Relaxed structures from a DFT study of Ta at the coincidence interface of Mo(110) with β-Si3N4(0001)

They can include metastable forms and reference structures, such as a clean host or a free molecule. Learned potentials proposed many of the starting structures, and made any amorphous part.

A periodic cell (Mo89N64Si48Ta), relaxed in r2SCAN with the first 43 atoms held:
202
Lattice="0 7.7175 0 -13.6428 0 0 -1.589 -1.1952 25.0863" pbc="T T T"
Mo -8.42 0.877 0.298
Mo -11.044 1.123 0.42
Mo -5.679 1.087 0.377
Mo -12.134 3.573 0.398
Mo -6.43 3.648 0.365
Mo -1.152 3.65 0.389
Mo -9.145 3.692 0.401
Mo -12.894 6.326 0.419
Mo -1.97 6.362 0.403
Mo -0.095 1.065 0.539
Mo -3.803 3.901 0.468
Mo -4.747 6.328 0.488
Mo -2.956 1.171 0.599
Mo -10.226 6.048 0.669
Mo -7.429 6.262 0.733
N -11.529 1.501 22.033
N -2.222 1.028 22.066
N -6.637 1.457 22.091
Si -14.833 2.458 22.116
N -9.056 4.964 22.099
N -4.761 5.199 22.065
N -13.46 5.405 22.12
Si -10.848 -0.092 22.189
Si -8.401 1.648 22.213
Si -4.013 3.615 22.18
N -2.261 3.849 22.215
Si -1.586 5.47 22.223
Si -7.99 6.339 22.232
N -9.079 0.025 22.329
N -4.514 -0.034 23.431
Si -12.052 2.371 23.426
N -13.751 2.521 23.428
Si -2.784 0.249 23.51
Si -5.623 1.343 23.496
Si -12.49 5.491 23.542
Si -5.175 6.053 23.508
N -11.491 -0.788 23.635
N -8.998 2.539 23.582
N -4.45 2.666 23.573
N -11.335 4.028 23.596
Si -9.538 4.213 23.588
N -6.906 6.341 23.62
N -2.11 6.243 23.74
Mo -10.158 2.354 2.576
Mo -7.413 2.399 2.601
Mo -0.173 4.973 2.601
Mo -11.986 7.514 2.643
Mo -6.505 -0.109 2.719
Mo -12.907 2.39 2.696
Mo -4.708 2.437 2.674
Mo -1.976 2.443 2.657
Mo -11.083 4.907 2.681
Mo -8.316 4.922 2.744
Mo -5.598 4.964 2.721
Mo -2.887 5.009 2.675
Mo -9.251 7.546 2.681
Mo -1.076 7.535 2.667
Mo -3.814 7.554 2.678
Mo -13.811 1.113 4.887
Mo -11.077 1.097 4.893
Mo -8.36 1.105 4.884
Mo -5.611 1.119 4.888
Mo -2.887 1.115 4.905
Mo -11.997 3.661 4.889
Mo -9.258 3.66 4.888
Mo -6.52 3.672 4.909
Mo -3.785 3.69 4.907
Mo -1.075 3.697 4.901
Mo -12.899 6.247 4.883
Mo -10.178 6.246 4.898
Mo -7.437 6.253 4.916
Mo -4.713 6.252 4.914
Mo -1.979 6.261 4.905
Mo -11.998 -0.178 7.116
Mo -9.254 -0.18 7.108
Mo -6.526 -0.178 7.142
Mo -3.791 -0.173 7.139
Mo -1.078 -0.171 7.128
Mo -12.91 2.401 7.113
Mo -10.168 2.387 7.101
Mo -7.425 2.398 7.115
Mo -4.7 2.403 7.123
Mo -1.988 2.407 7.132
Mo -13.814 4.966 7.141
Mo -11.09 4.959 7.116
Mo -8.357 4.961 7.115
Mo -5.6 4.973 7.141
Mo -2.89 4.986 7.15
Mo -11.094 1.115 9.303
Mo -8.347 1.118 9.328
Mo -5.636 1.052 9.318
Mo -9.253 3.678 9.319
Mo -6.538 3.694 9.295
Mo -10.17 6.224 9.334
Mo -7.429 6.234 9.343
Mo -12.898 6.251 9.326
Mo -2.907 1.09 9.366
Mo -13.845 1.155 9.35
Mo -11.965 3.657 9.371
Mo -3.793 3.693 9.388
Mo -1.093 3.701 9.376
Mo -4.732 6.243 9.428
Mo -2.01 6.265 9.414
Mo -9.184 -0.169 11.399
Mo -12.033 -0.15 11.449
Mo -4.764 2.418 11.368
Mo -1.056 -0.187 11.541
Mo -7.421 2.412 11.515
Mo -8.321 4.842 11.548
Mo -13.615 4.973 11.49
Mo -6.484 -0.091 11.628
Mo -12.956 2.353 11.574
Ta -10.223 2.354 11.64
Mo -10.999 5.044 11.572
Mo -5.673 5.044 11.647
Mo -2.073 2.274 11.72
Mo -2.879 4.994 11.663
Mo -3.801 -0.064 11.751
N -2.354 0.672 13.133
N -11.515 1.443 13.357
N -2.363 3.639 13.363
N -6.763 1.313 13.458
Si -4.109 3.508 13.499
N -9.134 4.973 13.523
N -4.662 5.178 13.5
Si -1.348 6.096 13.467
Si -10.9 -0.291 13.561
Si -8.487 1.577 13.612
Si -14.305 3.35 13.594
Si -8.013 6.323 13.574
N -9.163 -0.046 13.665
N -13.662 4.999 13.788
N -4.587 0.006 14.725
Si -2.831 0.251 14.805
Si -5.686 1.389 14.845
N -11.354 3.858 14.848
Si -12.034 2.233 14.86
Si -9.603 4.074 14.91
Si -5.243 6.09 14.861
N -13.776 2.463 14.978
N -8.899 2.476 15.027
N -4.608 2.763 14.979
Si -12.434 5.221 15.009
N -7.003 6.259 14.988
N -2.028 6.434 14.999
N -11.452 6.666 15.018
N -2.318 1.082 16.283
N -11.581 1.403 16.34
Si -1.22 2.454 16.332
N -2.268 3.877 16.285
N -4.767 5.274 16.344
Si -10.853 -0.197 16.421
N -9.092 -0.011 16.404
N -6.62 1.42 16.352
Si -8.376 1.604 16.43
Si -4.037 3.666 16.358
N -9.109 4.899 16.381
N -13.426 5.298 16.445
Si -1.545 5.485 16.379
Si -8.032 6.292 16.41
N -4.56 0.012 17.74
Si -2.803 0.21 17.745
Si -5.608 1.43 17.777
Si -12.107 2.268 17.765
N -13.878 2.408 17.781
N -4.544 2.839 17.807
N -11.385 3.879 17.799
Si -9.62 4.065 17.822
Si -5.276 6.116 17.785
N -7.041 6.279 17.845
N -2.044 6.333 17.818
N -8.859 2.472 17.856
Si -12.43 5.299 17.86
N -11.364 6.706 17.869
N -2.283 1.031 19.202
N -11.6 1.44 19.213
N -6.595 1.462 19.23
Si -1.225 2.445 19.219
N -2.269 3.867 19.24
N -4.791 5.262 19.227
Si -10.838 -0.151 19.293
N -9.078 0.023 19.322
Si -8.358 1.632 19.297
Si -4.028 3.67 19.254
N -9.098 4.91 19.256
N -13.43 5.345 19.286
Si -1.56 5.481 19.277
Si -8.033 6.317 19.296
Si -2.798 0.191 20.648
Si -12.101 2.321 20.625
N -13.866 2.449 20.642
N -11.358 -0.964 20.747
N -4.559 0.003 20.677
Si -5.604 1.427 20.666
N -8.861 2.484 20.73
N -4.52 2.812 20.692
N -11.381 3.932 20.715
Si -9.604 4.088 20.706
Si -12.427 5.352 20.709
Si -5.277 6.105 20.67
N -7.035 6.31 20.732
N -2.073 6.305 20.731

A periodic cell (Mo89N64Si48Ta), relaxed in r2SCAN with the first 43 atoms held:
202
Lattice="0 7.7175 0 -13.6428 0 0 -1.589 -1.1952 25.0863" pbc="T T T"
Mo -8.42 0.877 0.298
Mo -11.044 1.123 0.42
Mo -5.679 1.087 0.377
Mo -12.134 3.573 0.398
Mo -6.43 3.648 0.365
Mo -1.152 3.65 0.389
Mo -9.145 3.692 0.401
Mo -12.894 6.326 0.419
Mo -1.97 6.362 0.403
Mo -0.095 1.065 0.539
Mo -3.803 3.901 0.468
Mo -4.747 6.328 0.488
Mo -2.956 1.171 0.599
Mo -10.226 6.048 0.669
Mo -7.429 6.262 0.733
N -11.529 1.501 22.033
N -2.222 1.028 22.066
N -6.637 1.457 22.091
Si -14.833 2.458 22.116
N -9.056 4.964 22.099
N -4.761 5.199 22.065
N -13.46 5.405 22.12
Si -10.848 -0.092 22.189
Si -8.401 1.648 22.213
Si -4.013 3.615 22.18
N -2.261 3.849 22.215
Si -1.586 5.47 22.223
Si -7.99 6.339 22.232
N -9.079 0.025 22.329
N -4.514 -0.034 23.431
Si -12.052 2.371 23.426
N -13.751 2.521 23.428
Si -2.784 0.249 23.51
Si -5.623 1.343 23.496
Si -12.49 5.491 23.542
Si -5.175 6.053 23.508
N -11.491 -0.788 23.635
N -8.998 2.539 23.582
N -4.45 2.666 23.573
N -11.335 4.028 23.596
Si -9.538 4.213 23.588
N -6.906 6.341 23.62
N -2.11 6.243 23.74
Mo -10.158 2.352 2.575
Mo -7.414 2.395 2.599
Mo -0.174 4.971 2.601
Mo -11.986 7.511 2.641
Mo -6.505 -0.112 2.719
Mo -12.908 2.388 2.693
Mo -4.708 2.434 2.672
Mo -1.977 2.441 2.655
Mo -11.084 4.904 2.68
Mo -8.316 4.918 2.742
Mo -5.599 4.961 2.72
Mo -2.888 5.006 2.676
Mo -9.253 7.541 2.68
Mo -1.077 7.532 2.668
Mo -3.814 7.551 2.676
Mo -13.813 1.108 4.883
Mo -11.08 1.09 4.888
Mo -8.361 1.1 4.885
Mo -5.612 1.111 4.885
Mo -2.89 1.108 4.905
Mo -11.997 3.656 4.888
Mo -9.26 3.653 4.885
Mo -6.521 3.665 4.908
Mo -3.786 3.684 4.904
Mo -1.076 3.69 4.899
Mo -12.901 6.241 4.88
Mo -10.179 6.242 4.894
Mo -7.441 6.245 4.916
Mo -4.715 6.245 4.915
Mo -1.98 6.256 4.903
Mo -12.002 -0.187 7.11
Mo -9.263 -0.187 7.107
Mo -6.528 -0.192 7.14
Mo -3.791 -0.181 7.134
Mo -1.082 -0.179 7.126
Mo -12.91 2.391 7.115
Mo -10.17 2.38 7.106
Mo -7.429 2.388 7.107
Mo -4.706 2.394 7.123
Mo -1.991 2.398 7.129
Mo -13.817 4.958 7.136
Mo -11.094 4.951 7.108
Mo -8.361 4.954 7.107
Mo -5.6 4.962 7.134
Mo -2.891 4.975 7.149
Mo -5.632 1.043 9.306
Mo -11.102 1.106 9.31
Mo -8.345 1.093 9.317
Mo -9.27 3.641 9.302
Mo -6.556 3.686 9.301
Mo -12.904 6.249 9.316
Mo -10.172 6.208 9.336
Mo -7.431 6.227 9.335
Mo -2.911 1.081 9.362
Mo -13.845 1.151 9.353
Mo -11.977 3.648 9.358
Mo -3.797 3.682 9.383
Mo -1.092 3.691 9.379
Mo -4.736 6.232 9.425
Mo -2.013 6.259 9.408
Mo -9.223 -0.167 11.417
Mo -4.763 2.409 11.376
Mo -12.035 -0.154 11.458
Mo -1.059 -0.18 11.534
Mo -7.409 2.369 11.467
Mo -13.617 4.964 11.483
Mo -11.053 5 11.543
Mo -6.504 -0.118 11.635
Mo -12.917 2.343 11.583
Mo -10.232 2.325 11.567
Ta -8.365 4.847 11.615
Mo -5.629 5.016 11.642
Mo -3.803 -0.066 11.75
Mo -2.081 2.273 11.722
Mo -2.863 4.996 11.654
N -2.352 0.676 13.13
N -11.559 1.435 13.348
N -2.366 3.645 13.358
N -6.795 1.316 13.456
Si -4.112 3.525 13.503
N -4.662 5.197 13.51
Si -1.339 6.114 13.464
Si -10.912 -0.271 13.57
Si -8.531 1.625 13.576
Si -14.309 3.358 13.591
N -9.028 4.992 13.575
Si -7.987 6.411 13.621
N -9.183 -0.009 13.677
N -13.66 5.006 13.782
N -4.587 0.027 14.72
Si -2.831 0.262 14.803
Si -5.701 1.403 14.837
N -11.342 3.875 14.833
Si -12.031 2.247 14.853
Si -9.588 4.096 14.928
Si -5.236 6.11 14.873
N -13.773 2.481 14.979
N -8.908 2.492 15.022
N -4.619 2.778 14.977
Si -12.433 5.227 15.006
N -6.986 6.312 15.028
N -2.027 6.444 14.996
N -11.449 6.67 15.02
N -2.317 1.092 16.281
N -11.581 1.414 16.335
N -6.625 1.437 16.35
Si -1.219 2.465 16.331
N -2.271 3.886 16.282
Si -10.853 -0.186 16.423
N -9.094 0.001 16.41
Si -8.38 1.617 16.421
Si -4.04 3.675 16.358
N -9.102 4.914 16.4
N -13.426 5.304 16.441
N -4.763 5.286 16.35
Si -1.546 5.493 16.376
Si -8.029 6.31 16.433
N -4.561 0.022 17.739
Si -2.803 0.219 17.743
Si -5.611 1.439 17.774
Si -12.107 2.276 17.763
N -13.879 2.415 17.78
N -4.545 2.847 17.806
N -11.385 3.886 17.798
Si -9.619 4.072 17.83
Si -5.274 6.125 17.792
N -2.044 6.341 17.817
N -8.861 2.479 17.854
Si -12.431 5.306 17.858
N -7.039 6.29 17.862
N -11.367 6.714 17.868
N -2.283 1.035 19.202
N -11.6 1.445 19.211
N -6.596 1.467 19.229
Si -1.225 2.449 19.219
N -2.269 3.871 19.238
N -4.788 5.267 19.23
Si -10.839 -0.147 19.293
N -9.08 0.027 19.325
Si -8.359 1.636 19.294
Si -4.028 3.675 19.254
N -9.099 4.915 19.264
N -13.431 5.349 19.284
Si -1.561 5.485 19.276
Si -8.034 6.322 19.306
Si -2.798 0.193 20.647
Si -12.101 2.323 20.625
N -13.866 2.451 20.642
N -11.359 -0.961 20.746
N -4.559 0.006 20.677
Si -5.605 1.43 20.665
N -8.862 2.485 20.73
N -4.52 2.814 20.691
N -11.382 3.933 20.716
Si -9.605 4.088 20.709
Si -12.428 5.354 20.708
Si -5.276 6.107 20.673
N -7.034 6.313 20.737
N -2.072 6.307 20.731

A slab (Mo89N64Si48Ta), relaxed in r2SCAN with the first 43 atoms held:
202
Lattice="0 7.7175 0 -13.6428 0 0 0 0 36.51" pbc="T T F"
N -2.222 1.028 15.489
N -11.529 1.501 15.456
N -6.637 1.457 15.515
Si -1.19 2.458 15.539
N -9.056 4.964 15.523
N -4.761 5.199 15.489
N -13.46 5.405 15.544
Si -8.401 1.648 15.637
Si -4.013 3.615 15.604
N -2.261 3.849 15.639
Si -1.586 5.47 15.646
Si -10.848 7.625 15.613
Si -7.99 6.339 15.655
N -9.079 0.025 15.752
Si -12.052 2.371 16.849
Si -2.784 0.249 16.934
Si -5.623 1.343 16.92
N -0.108 2.521 16.851
Si -5.175 6.053 16.932
N -4.514 7.683 16.855
N -8.998 2.539 17.006
N -4.45 2.666 16.996
N -11.335 4.028 17.02
Si -9.538 4.213 17.011
Si -12.49 5.491 16.966
N -6.906 6.341 17.044
N -11.491 6.929 17.059
N -2.11 6.243 17.164
Mo -10.009 7.399 18.808
Mo -0.08 2.378 18.908
Mo -10.734 2.497 18.911
Mo -8.019 2.453 18.875
Mo -2.741 2.455 18.899
Mo -0.84 5.131 18.929
Mo -3.559 5.167 18.913
Mo -12.633 7.645 18.93
Mo -7.268 7.608 18.887
Mo -5.392 2.706 18.978
Mo -6.336 5.132 18.998
Mo -1.684 7.586 19.049
Mo -4.545 7.692 19.109
Mo -11.815 4.852 19.179
Mo -9.018 5.067 19.243
N -2.411 3.795 6.496
N -9.098 0.029 6.712
N -1.874 0.229 6.807
N -11.558 1.438 6.894
N -6.641 1.446 6.903
N -9.15 4.947 6.907
N -4.886 5.223 6.892
Si -10.787 0.059 7.144
Si -8.218 1.483 7.145
Si -3.953 3.922 7.078
N -0.086 5.214 7.129
Si -8.27 6.264 7.15
Si -1.349 6.432 7.173
Si -0.992 3.718 7.251
N -4.593 0.026 8.236
Si -5.61 1.453 8.236
Si -12.1 2.283 8.239
Si -5.3 6.112 8.23
Si -2.848 0.13 8.268
N -0.217 2.625 8.312
N -4.47 2.808 8.322
N -11.401 3.899 8.255
Si -9.632 4.082 8.262
N -11.387 6.699 8.349
N -8.933 2.447 8.363
Si -12.441 5.278 8.378
N -7.088 6.367 8.371
N -2.232 6.223 8.6
N -2.277 1.004 9.721
Si -1.247 2.401 9.743
N -2.271 3.824 9.747
N -9.125 0.025 9.76
N -11.676 1.431 9.753
N -6.596 1.494 9.769
Si -8.353 1.641 9.827
Si -4.068 3.679 9.781
N -9.121 4.884 9.785
N -4.857 5.258 9.765
N -13.419 5.354 9.848
Si -8.071 6.301 9.832
Si -10.896 7.575 9.832
Si -1.565 5.426 9.913
N -4.567 0.005 11.194
Si -2.807 0.184 11.187
Si -5.607 1.429 11.198
Si -12.132 2.286 11.191
N -0.251 2.418 11.191
N -4.537 2.831 11.228
N -11.397 3.889 11.228
Si -9.633 4.071 11.231
Si -5.298 6.115 11.199
N -8.873 2.476 11.256
Si -12.432 5.311 11.272
N -7.071 6.308 11.255
N -2.06 6.304 11.317
N -11.371 6.725 11.267
N -2.283 1.023 12.634
N -11.609 1.449 12.632
Si -1.235 2.44 12.641
N -4.817 5.254 12.648
N -9.089 0.032 12.724
N -6.601 1.466 12.653
Si -8.361 1.639 12.706
Si -4.037 3.67 12.676
N -2.274 3.861 12.685
N -9.107 4.912 12.673
N -13.426 5.346 12.71
Si -1.56 5.468 12.746
Si -8.046 6.324 12.715
Si -10.847 7.578 12.706
Si -12.103 2.324 14.049
N -4.564 0 14.108
Si -2.805 0.191 14.077
Si -5.608 1.426 14.087
N -8.862 2.483 14.147
N -0.224 2.45 14.062
N -4.523 2.81 14.117
N -11.38 3.932 14.144
Si -9.604 4.088 14.126
Si -12.423 5.352 14.132
Si -5.284 6.102 14.091
N -7.044 6.315 14.15
N -2.078 6.306 14.178
N -11.358 6.758 14.162
Mo -11.742 1.157 21.085
Mo -9.003 1.203 21.11
Mo -1.759 3.776 21.106
Mo -13.569 6.318 21.148
Mo -6.293 1.241 21.183
Mo -3.562 1.245 21.163
Mo -0.847 1.194 21.207
Mo -12.668 3.71 21.192
Mo -7.188 3.771 21.232
Mo -4.473 3.813 21.182
Mo -10.84 6.348 21.19
Mo -2.661 6.34 21.178
Mo -8.093 6.414 21.229
Mo -5.403 6.361 21.187
Mo -9.902 3.726 21.252
Mo -13.573 2.466 23.395
Mo -10.838 2.471 23.402
Mo -8.106 2.479 23.419
Mo -5.371 2.493 23.409
Mo -2.655 2.499 23.404
Mo -11.758 5.056 23.409
Mo -9.027 5.065 23.429
Mo -6.299 5.058 23.417
Mo -3.564 5.067 23.405
Mo -0.833 5.053 23.392
Mo -12.652 7.621 23.404
Mo -9.943 7.636 23.397
Mo -7.202 7.644 23.401
Mo -4.471 7.64 23.415
Mo -1.747 7.633 23.393
Mo -11.753 1.196 25.626
Mo -9.02 1.202 25.639
Mo -6.292 1.208 25.64
Mo -3.56 1.204 25.628
Mo -0.834 1.2 25.623
Mo -12.66 3.769 25.629
Mo -9.934 3.771 25.631
Mo -7.197 3.778 25.645
Mo -4.473 3.78 25.641
Mo -1.744 3.77 25.631
Mo -13.575 6.343 25.632
Mo -10.84 6.347 25.64
Mo -2.65 6.345 25.633
Mo -8.113 6.352 25.643
Mo -5.379 6.358 25.644
Mo -13.567 2.489 27.868
Mo -10.841 2.49 27.874
Mo -8.116 2.489 27.871
Mo -5.373 2.482 27.89
Mo -2.649 2.492 27.866
Mo -11.753 5.062 27.87
Mo -9.02 5.061 27.878
Mo -6.297 5.056 27.874
Mo -3.562 5.06 27.874
Mo -0.829 5.065 27.868
Mo -12.659 7.634 27.867
Mo -9.936 7.633 27.873
Mo -7.205 7.633 27.879
Mo -4.476 7.626 27.871
Mo -1.752 7.638 27.885
Mo -11.752 1.206 29.998
Mo -9.026 1.202 30
Mo -6.325 1.202 30.009
Mo -0.801 1.202 30.008
Mo -12.658 3.786 30.002
Mo -9.935 3.77 29.998
Mo -7.207 3.781 30.006
Mo -4.487 3.8 30.01
Mo -1.746 3.769 30.001
Mo -13.563 6.341 30.005
Mo -8.115 6.336 30.002
Mo -2.634 6.323 30.009
Mo -10.842 6.354 30
Mo -5.375 6.355 30.006
Ta -3.56 1.204 30.108

A slab (Mo89N64Si48Ta), relaxed in r2SCAN with the first 43 atoms held:
202
Lattice="0 7.7175 0 -13.6428 0 0 0 0 36.51" pbc="T T F"
N -2.222 1.028 15.489
N -11.529 1.501 15.456
N -6.637 1.457 15.515
Si -1.19 2.458 15.539
N -9.056 4.964 15.523
N -4.761 5.199 15.489
N -13.46 5.405 15.544
Si -8.401 1.648 15.637
Si -4.013 3.615 15.604
N -2.261 3.849 15.639
Si -1.586 5.47 15.646
Si -10.848 7.625 15.613
Si -7.99 6.339 15.655
N -9.079 0.025 15.752
Si -12.052 2.371 16.849
Si -2.784 0.249 16.934
Si -5.623 1.343 16.92
N -0.108 2.521 16.851
Si -5.175 6.053 16.932
N -4.514 7.683 16.855
N -8.998 2.539 17.006
N -4.45 2.666 16.996
N -11.335 4.028 17.02
Si -9.538 4.213 17.011
Si -12.49 5.491 16.966
N -6.906 6.341 17.044
N -11.491 6.929 17.059
N -2.11 6.243 17.164
Mo -10.009 7.399 18.808
Mo -0.08 2.378 18.908
Mo -10.734 2.497 18.911
Mo -8.019 2.453 18.875
Mo -2.741 2.455 18.899
Mo -0.84 5.131 18.929
Mo -3.559 5.167 18.913
Mo -12.633 7.645 18.93
Mo -7.268 7.608 18.887
Mo -5.392 2.706 18.978
Mo -6.336 5.132 18.998
Mo -1.684 7.586 19.049
Mo -4.545 7.692 19.109
Mo -11.815 4.852 19.179
Mo -9.018 5.067 19.243
N -2.41 3.797 6.497
N -9.098 0.029 6.713
N -1.874 0.228 6.807
N -11.558 1.437 6.895
N -6.64 1.445 6.903
N -9.15 4.947 6.907
N -4.887 5.223 6.893
Si -10.786 0.058 7.145
Si -8.218 1.483 7.145
Si -3.953 3.922 7.079
N -0.085 5.213 7.129
Si -8.269 6.264 7.15
Si -1.35 6.43 7.173
Si -0.992 3.717 7.252
N -4.593 0.026 8.236
Si -5.609 1.452 8.237
Si -12.099 2.283 8.24
Si -5.3 6.111 8.23
Si -2.848 0.13 8.269
N -0.217 2.624 8.312
N -4.47 2.808 8.322
N -11.4 3.899 8.256
Si -9.632 4.082 8.262
N -11.386 6.698 8.35
N -8.932 2.447 8.364
Si -12.441 5.278 8.379
N -7.088 6.366 8.372
N -2.233 6.222 8.601
N -2.277 1.004 9.722
Si -1.247 2.4 9.744
N -2.271 3.824 9.748
N -9.125 0.025 9.761
N -11.676 1.431 9.753
N -6.596 1.494 9.769
Si -8.353 1.641 9.827
Si -4.068 3.679 9.782
N -9.121 4.884 9.785
N -4.857 5.258 9.766
N -13.419 5.353 9.848
Si -8.071 6.301 9.833
Si -10.896 7.574 9.832
Si -1.565 5.426 9.913
N -4.567 0.004 11.195
Si -2.807 0.184 11.187
Si -5.607 1.429 11.199
Si -12.131 2.286 11.191
N -0.251 2.417 11.191
N -4.537 2.831 11.228
N -11.397 3.889 11.229
Si -9.633 4.071 11.231
Si -5.298 6.114 11.199
N -8.873 2.476 11.257
Si -12.431 5.311 11.273
N -7.071 6.307 11.256
N -2.059 6.304 11.318
N -11.371 6.725 11.268
N -2.283 1.023 12.634
N -11.609 1.448 12.632
Si -1.235 2.44 12.641
N -4.817 5.254 12.648
N -9.089 0.032 12.725
N -6.601 1.466 12.653
Si -8.361 1.639 12.706
Si -4.037 3.67 12.676
N -2.274 3.861 12.685
N -9.107 4.912 12.673
N -13.426 5.346 12.71
Si -1.559 5.468 12.746
Si -8.046 6.323 12.715
Si -10.847 7.578 12.707
Si -12.103 2.324 14.05
N -4.564 0 14.109
Si -2.804 0.191 14.077
Si -5.608 1.426 14.087
N -0.224 2.45 14.062
N -8.862 2.483 14.147
N -4.523 2.81 14.117
N -11.38 3.932 14.144
Si -9.604 4.088 14.126
Si -12.423 5.352 14.132
Si -5.284 6.102 14.091
N -7.044 6.314 14.151
N -2.078 6.306 14.178
N -11.358 6.758 14.162
Mo -11.742 1.157 21.085
Mo -9.006 1.201 21.109
Mo -1.758 3.775 21.105
Mo -13.569 6.317 21.148
Mo -6.295 1.24 21.184
Mo -3.562 1.245 21.161
Mo -0.847 1.192 21.208
Mo -12.67 3.709 21.193
Mo -7.19 3.769 21.233
Mo -4.475 3.812 21.184
Mo -10.843 6.345 21.19
Mo -2.662 6.337 21.179
Mo -8.095 6.413 21.231
Mo -5.405 6.36 21.187
Mo -9.903 3.724 21.252
Mo -13.573 2.463 23.395
Mo -10.842 2.467 23.405
Mo -8.108 2.478 23.423
Mo -5.372 2.49 23.407
Mo -2.655 2.495 23.401
Mo -0.836 5.049 23.394
Mo -11.76 5.053 23.41
Mo -9.033 5.063 23.429
Mo -6.3 5.057 23.416
Mo -3.563 5.064 23.4
Mo -12.657 7.617 23.407
Mo -9.946 7.636 23.398
Mo -7.209 7.642 23.399
Mo -4.473 7.638 23.415
Mo -1.748 7.63 23.393
Mo -11.757 1.191 25.632
Mo -9.03 1.195 25.642
Mo -6.296 1.203 25.64
Mo -3.559 1.202 25.629
Mo -0.837 1.2 25.627
Mo -12.664 3.768 25.635
Mo -9.939 3.763 25.635
Mo -7.21 3.762 25.63
Mo -4.469 3.772 25.639
Mo -1.743 3.767 25.626
Mo -13.575 6.34 25.633
Mo -10.848 6.345 25.642
Mo -8.124 6.35 25.643
Mo -2.652 6.347 25.634
Mo -5.379 6.36 25.627
Mo -13.573 2.484 27.874
Mo -10.847 2.48 27.883
Mo -8.12 2.475 27.888
Mo -5.376 2.467 27.882
Mo -2.651 2.485 27.878
Mo -11.753 5.054 27.879
Mo -9.046 5.058 27.886
Ta -6.296 5.056 27.873
Mo -3.546 5.056 27.878
Mo -0.842 5.056 27.88
Mo -12.666 7.627 27.878
Mo -9.944 7.626 27.883
Mo -7.215 7.648 27.885
Mo -4.476 7.637 27.886
Mo -1.749 7.633 27.878
Mo -11.757 1.191 30.008
Mo -9.038 1.192 30.019
Mo -6.296 1.195 30.018
Mo -3.556 1.205 30.019
Mo -0.842 1.205 30.007
Mo -7.218 3.748 30.038
Mo -12.665 3.773 30.007
Mo -9.94 3.76 30.013
Mo -4.471 3.773 30.008
Mo -1.742 3.772 30.012
Mo -13.575 6.338 30.005
Mo -10.85 6.343 30.02
Mo -8.122 6.337 30.01
Mo -5.374 6.365 30.036
Mo -2.658 6.352 30.009
